Relaxed structures from a DFT study of interstitial Ti in GaAl7N8 (Cm)

They can include metastable forms and reference structures, such as a clean host or a free molecule. Learned potentials proposed many of the starting structures, and made any amorphous part.

A periodic cell (Al28Ga4N32Ti, charge +2, atomic moments summing to 1.6 μB), relaxed in r2SCAN:
65
Lattice="-5.0094 -6.2314 -5.3961 5.0094 -6.2314 5.3961 -5.0098 -6.2314 5.3975" pbc="T T T"
Al -4.878 -7.634 -2.589
N -4.417 -9.35 -1.877
Al -2.493 -9.349 -1.782
Al -2.467 -6.188 -1.776
N -4.365 -6.144 -1.734
Al -5.032 -12.451 0.024
N -1.95 -12.466 0.011
Ga -0.006 -12.464 0.003
N -6.915 -12.429 -0.008
N -6.96 -9.35 0.012
Ga -5.019 -9.35 0.009
N -1.909 -9.349 0.009
Al -0.003 -9.349 0.022
N -1.949 -6.233 0.01
Ga -0.005 -6.234 0.004
N -2.173 -3.118 0.044
Al -7.513 -10.891 0.922
N -4.39 -10.941 0.906
Al -2.5 -10.906 0.89
N 0.62 -10.88 0.925
N -4.389 -7.76 0.905
Al -2.499 -7.793 0.89
N 0.622 -7.818 0.925
Al -2.658 -4.755 0.867
N 0.673 -4.666 0.96
N 0.673 -1.569 0.96
Ti -0.84 -3.118 1.564
N -6.924 -14.004 2.75
N -1.874 -14.03 2.681
N -6.891 -10.889 2.712
Al -4.995 -10.902 2.687
N -1.863 -10.945 2.671
Al 0.018 -10.894 2.691
Al -4.995 -7.796 2.686
N -1.863 -7.757 2.671
Al 0.018 -7.804 2.691
N -1.875 -4.668 2.681
Al -5.031 -14.017 2.753
Al 0.129 -4.834 2.807
Al -2.388 -9.351 3.443
N -4.296 -9.348 3.482
N -4.43 -15.581 3.616
N -4.383 -12.454 3.566
Al -2.493 -12.465 3.593
N 0.57 -9.349 3.565
Al 2.492 -9.349 3.613
Al 2.542 -6.278 3.62
N -4.382 -6.244 3.565
Al -2.493 -6.235 3.591
Al -2.556 -15.58 3.658
N 0.645 -6.323 3.662
Al -4.144 -9.349 5.273
N -1.905 -12.5 5.389
Al -0.022 -12.48 5.421
N -2.116 -9.348 5.377
Ga -0.02 -9.349 5.396
Al -2.502 -14.04 6.317
Al 2.351 -7.714 6.263
Al -2.414 -10.994 6.356
N 0.487 -10.948 6.352
N 0.487 -7.75 6.351
Al -2.414 -7.703 6.356
N -1.882 -14.041 8.108
N -1.914 -10.924 8.145
Al -0.022 -10.912 8.15

A periodic cell (Al28Ga4N32Ti, charge +2, atomic moments summing to 1.6 μB), relaxed in r2SCAN:
65
Lattice="-5.0094 -6.2314 -5.3961 5.0094 -6.2314 5.3961 -5.0098 -6.2314 5.3975" pbc="T T T"
Al -5.2 -7.752 -2.8
Al -2.39 -9.479 -1.882
N -4.39 -9.277 -1.861
N -4.73 -6.236 -1.776
Ti -3.384 -7.539 -1.023
N -6.938 -12.419 0.047
Al -5.037 -12.429 0.001
N -1.972 -12.427 -0.011
Ga -0.026 -12.425 -0.009
Ga -5.098 -9.355 0.01
N -7.015 -9.316 -0.009
N -1.954 -9.271 -0.013
Al -0.021 -9.325 0.018
N -1.923 -6.216 0.036
N -1.925 -3.096 -0.007
Al -0.027 -3.068 -0.009
Ga 0.068 -6.203 0.13
Al -7.558 -10.874 0.923
N -4.39 -10.896 0.874
Al -2.519 -10.869 0.882
N 0.566 -10.845 0.945
N -4.402 -7.694 0.909
Al -2.536 -4.634 0.903
N 0.577 -4.575 0.946
N 0.571 -1.55 0.912
N 0.574 -7.823 0.964
Al -2.41 -7.761 1.107
Al -4.947 -14.079 2.649
N -6.817 -10.78 2.647
Al -4.912 -10.74 2.629
N -6.874 -14.024 2.715
N -2.061 -14.011 2.674
N -2.001 -10.853 2.702
Al -0.073 -10.888 2.715
Al -5.033 -7.732 2.714
N -1.925 -4.642 2.708
Al -0.033 -4.633 2.717
N -1.866 -7.759 2.822
Al 0.02 -7.775 2.763
Al -6.655 -12.327 3.547
N -4.462 -15.586 3.615
Al -2.568 -15.573 3.596
N -4.591 -12.413 3.555
Al -2.56 -12.43 3.584
N 0.608 -9.355 3.568
N -4.405 -9.264 3.606
Al 2.5 -9.327 3.597
N -4.38 -6.207 3.569
Al -2.498 -6.184 3.649
N 0.579 -6.187 3.601
Al 2.476 -6.237 3.594
Al -2.525 -9.307 3.653
N -2.06 -12.435 5.41
Al -0.185 -12.342 5.447
N -1.985 -9.32 5.441
Ga -0.038 -9.322 5.389
Al 2.455 -7.766 6.249
Al -2.549 -14.012 6.325
Al -2.561 -10.868 6.309
N 0.582 -10.898 6.323
Al -2.546 -7.744 6.32
N 0.582 -7.731 6.28
N -1.919 -14 8.098
N -1.877 -10.973 8.059
Al 0.017 -10.917 8.099

A periodic cell (Al56Ga8N64Ti, charge +4), relaxed in r2SCAN:
129
Lattice="-10.0192 -6.2314 0.0014 10.0192 -6.2314 -0.0014 -0.0004 -6.2314 10.7936" pbc="T T T"
N -1.954 -9.357 0.009
N 8.044 -6.254 0.005
N 3.039 -3.112 0.092
Al 3.469 -4.799 0.82
Al -2.524 -10.916 0.9
N 0.591 -10.891 0.925
Al 2.492 -10.856 0.91
Al -2.499 -7.777 0.915
N 0.596 -7.813 0.923
Al 2.495 -7.792 0.902
N 5.638 -7.809 0.947
Al 7.496 -7.815 0.918
N -4.419 -7.715 0.933
Al -7.311 -7.59 0.856
N -4.407 -4.693 0.933
Al -2.539 -4.675 0.902
N 5.445 -4.736 0.904
N 0.695 -1.702 0.934
N 0.44 -4.598 0.951
Ti 1.559 -3.368 1.659
Al -0.057 -13.96 2.747
N -1.958 -10.908 2.69
Al -0.03 -10.896 2.702
N 3.092 -10.905 2.694
Al 4.992 -10.897 2.706
N -6.927 -7.805 2.689
Al -4.986 -7.767 2.72
N -1.923 -7.788 2.705
Al -0.02 -7.815 2.705
N 3.091 -7.764 2.691
Al 4.985 -7.799 2.708
N 8.118 -7.809 2.701
N -1.993 -4.678 2.72
N 3.102 -4.596 2.661
Al -4.908 -10.901 2.808
Al -0.186 -4.802 2.816
N 0.72 -3.164 3.464
Al -2.499 -12.474 3.617
N 0.583 -12.458 3.593
Al 2.486 -12.427 3.612
N 0.605 -9.357 3.554
N -4.436 -9.323 3.628
Al -2.504 -9.338 3.612
Al 2.506 -9.341 3.603
N 5.572 -9.341 3.603
Al 7.449 -9.344 3.608
Al -2.548 -6.254 3.627
N 0.577 -6.258 3.607
N -4.425 -6.226 3.572
Al 2.471 -6.243 3.594
N 5.627 -6.25 3.57
Al -7.287 -9.29 3.796
Ga -0.004 -15.587 5.442
N -1.895 -12.472 5.394
Al 0.002 -12.459 5.408
N 3.049 -12.465 5.398
Ga 5.002 -12.455 5.415
N -1.958 -9.353 5.398
Ga -0.003 -9.356 5.399
N 8.086 -9.35 5.372
N 3.098 -9.346 5.399
Al 4.997 -9.348 5.402
Al -0.004 -6.253 5.419
N -1.902 -6.232 5.396
N 3.053 -6.22 5.379
Ga 5.008 -6.244 5.417
N -6.852 -9.341 5.517
Al -4.939 -9.343 5.469
Al -2.497 -14.019 6.301
N 0.627 -13.997 6.303
Al 2.515 -13.996 6.344
Al -7.501 -10.921 6.333
N -4.378 -10.892 6.328
Al -2.488 -10.921 6.305
N 0.621 -10.944 6.316
Al 2.512 -10.895 6.31
N 5.629 -10.864 6.315
Al 7.519 -10.913 6.297
N -4.373 -7.804 6.326
Al -2.486 -7.785 6.306
N 0.624 -7.764 6.313
Al 2.512 -7.796 6.3
N 5.629 -7.831 6.314
N 0.628 -4.712 6.306
N -1.885 -14.017 8.09
Al 0.008 -14.023 8.095
N 3.114 -14.018 8.107
Al -10.01 -10.904 8.096
N -6.91 -10.9 8.102
Al -5.013 -10.91 8.094
N -1.894 -10.911 8.099
Al -0.004 -10.921 8.073
N 3.125 -10.899 8.121
Al 5.025 -10.912 8.082
N 8.138 -10.911 8.087
Al -5.011 -7.799 8.078
N -1.88 -7.803 8.095
Al 0.005 -7.792 8.067
N 3.112 -7.8 8.117
Al 5.015 -7.783 8.078
N 5.654 -12.476 8.944
Al -2.538 -9.353 8.949
N 5.647 -9.346 8.933
Al -2.463 -15.58 8.966
N 0.584 -15.581 8.998
Al 2.495 -15.574 8.99
N -4.409 -12.467 8.982
Al -2.512 -12.465 8.97
N 0.636 -12.455 8.967
Al 2.53 -12.468 8.984
Al 7.543 -12.475 8.951
Al -7.497 -12.448 8.962
N 0.598 -9.355 8.964
Al 2.488 -9.357 8.981
N -4.414 -9.349 8.952
N 0.624 -6.249 8.965
Al -0.171 -9.327 10.616
Ga -4.881 -15.473 10.731
N 3.213 -12.563 10.738
Al 5.13 -12.638 10.689
N -6.873 -12.356 10.745
Al -0.018 -15.584 10.787
N 3.036 -15.565 10.791
N -1.974 -12.458 10.789
Ga -0.038 -12.51 10.757
Al -4.964 -12.402 10.762
Ga 10.001 -12.437 10.766
Ga -5.037 -9.368 10.785
N -1.978 -9.346 10.771

A periodic cell (Al56Ga8N64Ti, charge +2, atomic moments summing to 1.6 μB), relaxed in r2SCAN:
129
Lattice="-10.0192 -6.2314 0.0014 10.0192 -6.2314 -0.0014 -0.0004 -6.2314 10.7936" pbc="T T T"
N -2.138 -3.116 0.033
Al 7.377 -7.705 0.844
Al -2.643 -4.758 0.846
Al -2.527 -10.884 0.902
N 0.597 -10.877 0.926
Al 2.494 -10.892 0.904
N -4.447 -7.766 0.917
Al -2.527 -7.811 0.903
N 0.597 -7.817 0.925
Al 2.494 -7.802 0.904
N 5.538 -7.733 0.925
N -4.482 -4.729 0.926
N 5.573 -4.697 0.915
Al -7.441 -7.7 0.959
Al 2.578 -4.763 0.957
N 0.659 -4.66 0.963
N 0.659 -1.571 0.962
Ti -0.848 -3.116 1.567
Al -4.997 -10.91 2.721
N -1.913 -10.901 2.693
Al -0.012 -10.868 2.701
N 3.1 -10.897 2.699
Al 4.984 -10.906 2.706
N -6.907 -7.771 2.734
Al -4.997 -7.784 2.721
N -1.912 -7.794 2.694
Al -0.011 -7.827 2.701
N 3.1 -7.797 2.699
Al 4.984 -7.788 2.706
N 8.153 -7.793 2.674
N -1.866 -4.67 2.675
N 3.113 -4.692 2.732
Al 0.127 -13.853 2.815
Al 0.127 -4.842 2.815
N 0.601 -3.116 3.512
Al -2.491 -12.454 3.599
Al 2.537 -12.422 3.626
Al -7.484 -9.347 3.609
N -4.423 -9.347 3.601
Al -2.518 -9.347 3.603
N 0.616 -9.348 3.569
Al 2.506 -9.347 3.603
N 5.591 -9.347 3.591
Al 7.459 -9.347 3.647
Al 2.537 -6.272 3.626
N -4.38 -6.22 3.558
Al -2.491 -6.241 3.599
N 5.639 -6.242 3.556
N 0.636 -12.363 3.661
N 0.636 -6.332 3.661
Ga -4.999 -12.46 5.405
N -1.899 -12.46 5.394
N 3.071 -12.466 5.405
Al 0 -12.438 5.44
N -6.923 -9.347 5.399
Al -5.009 -9.347 5.405
N -1.955 -9.347 5.396
Ga -0.003 -9.347 5.407
N 3.106 -9.347 5.399
Al 5.008 -9.347 5.402
N 8.07 -9.347 5.398
Ga 10.012 -9.347 5.404
Al 0 -6.257 5.44
Ga -4.999 -6.233 5.404
N -1.899 -6.235 5.394
N 3.071 -6.228 5.405
Al -2.495 -14.013 6.302
N 0.61 -13.986 6.313
Al 2.507 -14.023 6.304
Al -7.512 -10.902 6.306
N -4.395 -10.87 6.32
Al -2.504 -10.9 6.308
N 0.622 -10.93 6.333
Al 2.512 -10.91 6.29
N 5.64 -10.869 6.306
Al 7.525 -10.913 6.301
N -4.395 -7.823 6.32
Al -2.504 -7.794 6.307
N 0.623 -7.764 6.333
Al 2.513 -7.784 6.29
N 5.64 -7.824 6.306
N 0.611 -4.708 6.313
Al -4.978 -14.001 8.078
N -1.906 -14.019 8.095
Al -0.005 -14.022 8.099
N 3.097 -14.027 8.094
N -6.922 -10.899 8.095
Al -5.023 -10.9 8.091
N -1.894 -10.897 8.107
Al -0.002 -10.907 8.094
N 3.152 -10.937 8.068
Al 5.04 -10.925 8.076
N 8.113 -10.908 8.093
Al 10.015 -10.904 8.097
Al -5.024 -7.794 8.091
N -1.894 -7.798 8.106
Al -0.002 -7.788 8.094
N 3.152 -7.758 8.068
Al 2.615 -9.347 8.829
N -4.419 -9.347 8.946
N 0.705 -9.347 8.88
Al -2.499 -15.579 8.989
N 0.578 -15.579 8.994
Al 2.483 -15.579 8.985
Al -7.507 -12.455 8.979
N -4.416 -12.454 8.991
Al -2.516 -12.461 8.973
N 0.615 -12.456 8.963
Al 2.512 -12.471 8.978
N 5.603 -12.472 8.989
Al 7.503 -12.466 8.972
Al -2.525 -9.347 9
N 5.602 -9.347 8.955
N 0.615 -6.239 8.963
Al 0.866 -9.347 10.665
N -1.925 -15.579 10.792
Al -0.011 -15.578 10.789
N 3.028 -15.579 10.785
Ga 4.98 -15.578 10.777
Al -5.038 -12.468 10.77
N -1.979 -12.489 10.782
Ga -0.028 -12.473 10.784
N 3.091 -12.479 10.78
Al 4.982 -12.458 10.768
Ga 9.991 -12.453 10.783
N -6.928 -12.447 10.782
N 8.041 -12.437 10.781
N 2.888 -9.347 10.771
Ga 4.988 -9.347 10.778

A periodic cell (Al56Ga8N64Ti, atomic moments summing to 1.6 μB), relaxed in r2SCAN:
129
Lattice="-10.0192 -6.2314 0.0014 10.0192 -6.2314 -0.0014 -0.0004 -6.2314 10.7936" pbc="T T T"
N -1.91 -9.369 0.003
Al 0.009 -9.335 0.022
N -6.851 -6.232 0.009
Al -4.832 -6.231 0.025
Al 5.019 -6.231 0.003
N -1.91 -3.094 0.003
Al 0.009 -3.128 0.022
N -2.589 -6.231 0.09
Al -2.5 -10.918 0.904
N 0.631 -10.881 0.918
Al 2.544 -10.919 0.898
Al -2.676 -7.9 0.889
Al -7.475 -7.775 0.9
Al 2.511 -7.794 0.918
Al 7.52 -7.776 0.903
N 5.625 -7.74 0.926
Al 2.511 -4.669 0.918
N 5.625 -4.722 0.926
Al -2.676 -4.563 0.889
N 0.631 -1.581 0.918
N -4.524 -7.863 0.975
N 0.662 -7.902 1.018
N -4.525 -4.6 0.975
N 0.662 -4.561 1.016
Ti -0.836 -6.232 1.455
Al 0.02 -13.998 2.692
Al -4.994 -10.91 2.709
N -1.887 -10.903 2.7
Al 0.02 -10.929 2.692
N 3.095 -10.915 2.721
Al 4.973 -10.89 2.733
N -6.924 -7.78 2.722
Al -5.046 -7.805 2.735
N -1.877 -7.804 2.693
N 3.126 -7.789 2.715
Al 5.025 -7.784 2.708
N 8.133 -7.792 2.698
N -1.877 -4.66 2.692
N 3.126 -4.674 2.715
Al 0.1 -7.952 2.792
Al 0.1 -4.512 2.791
Al -2.473 -12.463 3.604
N 0.594 -12.463 3.597
Al 2.488 -12.463 3.605
N -4.409 -9.354 3.614
Al -2.51 -9.357 3.599
N 0.67 -9.435 3.629
Al 2.557 -9.363 3.617
Al -7.462 -9.332 3.619
N 5.61 -9.341 3.612
Al 7.509 -9.337 3.597
N -4.394 -6.232 3.558
Al -2.521 -6.232 3.625
N 0.572 -6.232 3.558
Al 2.511 -6.232 3.588
N 5.652 -6.231 3.568
N 0.67 -3.029 3.629
Ga -0.004 -15.57 5.422
Ga -5.008 -12.462 5.401
N -1.888 -12.463 5.405
Al 0.02 -12.463 5.389
N 3.064 -12.463 5.402
Ga 5.013 -12.463 5.406
N -6.886 -9.354 5.409
Al -4.985 -9.353 5.411
N -1.95 -9.353 5.399
Ga -0.004 -9.355 5.423
N 3.134 -9.341 5.408
Al 5.034 -9.341 5.409
N 8.069 -9.341 5.397
N -1.892 -6.231 5.398
Al 0.008 -6.231 5.393
N 3.05 -6.231 5.392
Al -2.497 -14.006 6.316
N 0.638 -14.001 6.28
Al 2.531 -14.03 6.302
Al -7.504 -10.902 6.307
N -4.385 -10.875 6.324
Al -2.496 -10.919 6.316
N 0.638 -10.924 6.281
Al 2.531 -10.896 6.302
N 5.655 -10.873 6.308
Al 7.539 -10.905 6.303
N -4.364 -7.82 6.309
Al -2.48 -7.789 6.304
N 0.618 -7.753 6.314
Al 2.515 -7.792 6.306
N 5.634 -7.819 6.322
N 0.618 -4.709 6.314
Al 0.027 -14.039 8.032
Al 0.028 -10.886 8.032
N 3.188 -14.063 8.072
N -1.871 -13.999 8.111
Al -9.995 -10.91 8.107
N -6.915 -10.895 8.095
Al -5.019 -10.904 8.096
N -1.87 -10.926 8.111
N 3.188 -10.863 8.072
Al 5.066 -10.882 8.085
N 8.139 -10.909 8.095
Al -4.954 -7.812 8.087
N -1.881 -7.786 8.096
Al 0.024 -7.784 8.106
N 3.104 -7.799 8.094
Al 5 -7.79 8.094
N 0.875 -12.462 8.596
N -4.462 -12.463 8.938
Al 2.694 -12.462 8.909
Al -2.465 -15.572 8.994
N 0.595 -15.562 8.992
Al 2.503 -15.573 8.983
Al -7.456 -12.463 9.016
Al -2.552 -12.463 9.031
N 5.61 -12.463 8.99
Al 7.521 -12.463 8.99
N -4.358 -9.36 8.96
Al -2.465 -9.354 8.994
N 0.595 -9.363 8.992
Al 2.502 -9.353 8.983
N 5.662 -9.334 8.959
N 0.649 -6.231 8.959
Ga 0.21 -12.463 10.292
N 3.033 -15.565 10.778
Ga 4.962 -15.532 10.774
Ga -10.004 -12.463 10.791
N 3.098 -12.463 10.777
N 8.074 -12.463 10.786
N 3.033 -9.361 10.778
Ga 4.962 -9.393 10.774

A periodic cell (Al56Ga8N64Ti, charge -2), relaxed in r2SCAN:
129
Lattice="-10.0192 -6.2314 0.0014 10.0192 -6.2314 -0.0014 -0.0004 -6.2314 10.7936" pbc="T T T"
Al 0.001 -9.347 0.025
N 3.032 -9.347 0.007
Ga 4.989 -9.347 0.001
Al -2.516 -10.91 0.879
N 0.589 -10.89 0.933
Al 2.478 -10.912 0.914
Al -7.543 -7.782 0.886
Al -2.516 -7.785 0.879
N 0.589 -7.804 0.933
Al 2.478 -7.782 0.915
N 5.651 -7.759 0.893
Al 7.539 -7.792 0.885
N -4.414 -7.745 0.887
N -4.368 -4.703 0.895
Al -2.481 -4.671 0.887
Al 2.476 -4.68 0.884
N 5.605 -4.717 0.885
N 0.591 -4.635 0.909
N 0.591 -1.596 0.909
Al -5.082 -7.761 2.642
Al 4.937 -4.702 2.64
N 3.224 -10.965 2.653
N -1.938 -10.88 2.659
Al -10.003 -7.78 2.702
N -6.965 -7.764 2.668
N -1.938 -7.815 2.659
Al 5.085 -7.757 2.67
N 8.125 -7.786 2.69
N 3.224 -7.729 2.654
Al -4.934 -4.705 2.672
N -1.895 -4.677 2.692
Al 0.016 -4.682 2.7
N 3.054 -4.699 2.667
Al -0.011 -10.83 2.784
Al -0.011 -7.864 2.784
N 0.968 -9.347 3.283
N -4.626 -9.347 3.432
Al -2.736 -9.348 3.455
Al 2.753 -9.347 3.454
N -4.352 -6.257 3.535
N 5.667 -6.205 3.534
N 0.628 -3.116 3.546
Al -2.465 -12.434 3.59
N 0.588 -12.449 3.59
Al 2.486 -12.446 3.573
Al -7.474 -9.347 3.591
N 5.618 -9.347 3.578
Al 7.534 -9.347 3.582
Al -2.465 -6.261 3.59
N 0.587 -6.245 3.589
Al 2.486 -6.248 3.573
N 3.109 -12.495 5.336
N -2.969 -9.348 5.335
Ga -1.154 -9.348 5.32
N 3.108 -6.199 5.336
N -1.937 -12.463 5.41
Al 0.003 -12.354 5.405
N -6.897 -9.347 5.388
Al -4.894 -9.347 5.392
Ti 0.888 -9.347 5.374
N 3.148 -9.347 5.387
Al 5.062 -9.347 5.39
N 8.058 -9.347 5.382
Al 0.003 -6.34 5.404
Ga -5.002 -6.22 5.358
N -1.937 -6.231 5.41
Ga 5.017 -6.243 5.357
Ga 0.009 -3.115 5.386
Al -2.488 -14.024 6.294
N 0.599 -13.983 6.287
Al 2.509 -14.028 6.277
Al -2.676 -10.965 6.338
Al -7.51 -10.897 6.279
N 5.629 -10.86 6.317
Al 7.532 -10.902 6.293
N 5.629 -7.834 6.317
Al -2.675 -7.731 6.338
N 0.599 -4.711 6.287
N 0.918 -11.134 6.446
N -4.555 -10.976 6.401
Al 2.707 -11.007 6.365
N -4.555 -7.718 6.401
Al 2.707 -7.687 6.365
N 0.918 -7.56 6.446
Al -0.01 -10.861 8.007
Al -0.01 -7.833 8.007
Al -4.941 -14.021 8.126
N -1.9 -14.011 8.089
Al 0.012 -13.997 8.075
N 3.043 -14.019 8.115
Al 4.933 -14.001 8.138
N -6.976 -10.906 8.117
Al -5.087 -10.925 8.14
N -1.936 -10.915 8.088
Al 5.078 -10.905 8.124
N 8.12 -10.915 8.088
N -1.936 -7.78 8.088
Al 0.012 -4.696 8.074
N 3.212 -10.903 8.158
N 3.212 -7.791 8.159
Al -2.448 -15.579 8.989
N 0.552 -15.578 8.995
Al 2.446 -15.578 9
Al -7.543 -12.481 8.993
N -4.407 -12.456 9.015
Al -2.509 -12.456 8.991
N 5.612 -12.469 9.013
Al 7.511 -12.47 8.989
N 0.588 -12.436 8.96
Al 2.477 -12.444 8.991
N -4.429 -9.347 8.953
Al -2.522 -9.347 8.969
N 0.608 -9.347 8.979
Al 2.512 -9.347 8.978
N 5.688 -9.347 8.964
N 0.588 -6.257 8.96
N -1.909 -15.579 10.79
N -6.932 -12.457 10.787
Al -5.024 -12.455 10.784
N -1.962 -12.463 10.782
Ga -0.012 -12.469 10.787
N 3.087 -12.469 10.786
Al 4.995 -12.47 10.782
N 8.057 -12.463 10.781
Ga 10.007 -12.456 10.785
N -1.905 -9.347 10.769
Al 0.002 -9.347 10.763
N 3.041 -9.347 10.788
Ga 4.995 -9.347 10.777

A periodic cell (Al56Ga8N64Ti, charge -1, atomic moments summing to 0.7 μB), relaxed in r2SCAN:
129
Lattice="-10.0192 -6.2314 0.0014 10.0192 -6.2314 -0.0014 -0.0004 -6.2314 10.7936" pbc="T T T"
Al 0.014 -9.347 0.009
Al -2.5 -10.913 0.861
N 0.61 -10.884 0.922
Al 2.502 -10.914 0.901
Al -7.529 -7.78 0.884
Al -2.5 -7.782 0.861
N 0.611 -7.81 0.921
Al 2.503 -7.78 0.901
N 5.662 -7.758 0.889
Al 7.549 -7.794 0.877
N -4.396 -7.745 0.887
N -4.357 -4.704 0.889
Al -2.47 -4.668 0.878
Al 2.49 -4.683 0.882
N 5.623 -4.717 0.885
N 0.606 -4.638 0.908
N 0.605 -1.592 0.907
N 3.222 -10.96 2.65
Al -5.086 -7.751 2.633
N 3.222 -7.735 2.65
Al 4.934 -4.713 2.632
N -1.924 -10.873 2.657
Al 0.011 -10.849 2.743
Al -9.99 -7.78 2.7
N -6.96 -7.759 2.669
N -1.923 -7.823 2.657
Al 0.012 -7.845 2.742
Al 5.09 -7.762 2.664
N 8.137 -7.786 2.681
Al -4.929 -4.701 2.665
N -1.882 -4.678 2.683
Al 0.029 -4.682 2.699
N 3.059 -4.704 2.667
N 0.941 -9.347 3.312
N -4.639 -9.347 3.43
Al -2.79 -9.348 3.381
Al 2.758 -9.347 3.448
N -4.349 -6.257 3.53
N 5.67 -6.206 3.529
N 0.64 -3.115 3.542
Al -2.46 -12.44 3.58
N 0.593 -12.44 3.59
Al 2.492 -12.444 3.574
Al -7.464 -9.347 3.59
N 5.624 -9.347 3.574
Al 7.542 -9.347 3.574
Al -2.46 -6.255 3.579
N 0.593 -6.253 3.59
Al 2.491 -6.25 3.573
Ga -1.131 -9.349 5.15
N 3.105 -12.488 5.341
N -2.919 -9.349 5.308
N 3.105 -6.206 5.341
N -1.921 -12.46 5.396
Al 0.017 -12.357 5.409
Ga -9.993 -9.347 5.384
N -6.883 -9.347 5.388
Al -4.889 -9.348 5.383
Ti 0.928 -9.347 5.36
N 3.146 -9.347 5.39
Al 5.068 -9.347 5.388
N 8.075 -9.347 5.373
Al 0.017 -6.336 5.409
Ga -5 -6.216 5.354
N -1.921 -6.235 5.396
Ga 5.018 -6.247 5.352
Al -2.475 -14.025 6.285
N 0.616 -13.975 6.287
Al 2.525 -14.031 6.276
Al -2.666 -10.978 6.317
Al -7.495 -10.894 6.277
N 5.641 -10.865 6.311
Al 7.544 -10.902 6.283
N 5.641 -7.829 6.311
Al -2.665 -7.719 6.315
N 0.616 -4.718 6.287
N -4.535 -10.967 6.383
Al 2.705 -11.008 6.376
N -4.534 -7.727 6.382
Al 2.704 -7.686 6.376
N 0.892 -11.089 6.454
N 0.892 -7.603 6.453
N -1.894 -10.899 8.05
N -1.894 -7.795 8.05
Al -4.926 -14.019 8.12
N -1.881 -14.009 8.079
Al 0.028 -14.003 8.072
N 3.066 -14.022 8.109
Al 4.954 -14.007 8.126
N -6.954 -10.904 8.111
Al -5.066 -10.919 8.128
Al 0.031 -10.894 8.061
Al 5.094 -10.907 8.118
N 8.138 -10.917 8.077
Al 0.031 -7.799 8.06
Al 0.028 -4.691 8.072
N 3.222 -10.905 8.16
N 3.222 -7.789 8.16
N -4.4 -9.347 8.942
Al -2.435 -15.579 8.979
N 0.572 -15.578 8.987
Al 2.465 -15.579 8.994
Al -7.512 -12.472 8.996
N 0.618 -12.452 8.969
Al 2.508 -12.454 8.995
N 5.636 -12.477 8.998
Al 7.535 -12.477 8.97
N -4.383 -12.449 9
Al -2.485 -12.449 8.971
Al -2.494 -9.347 8.958
N 0.625 -9.347 8.986
Al 2.535 -9.347 8.985
N 5.7 -9.347 8.96
N 0.618 -6.242 8.969
Ga 0.002 -18.685 10.79
N -1.894 -15.579 10.781
N 3.053 -15.579 10.792
N -6.908 -12.458 10.785
Al -5 -12.455 10.773
N -1.945 -12.458 10.769
Ga 0.003 -12.471 10.79
N 3.112 -12.468 10.784
Al 5.02 -12.47 10.772
N 8.074 -12.468 10.767
Ga -5.007 -9.347 10.785
N -1.889 -9.347 10.76
Al 0.015 -9.347 10.771
N 3.057 -9.347 10.791
Ga 5.011 -9.347 10.774
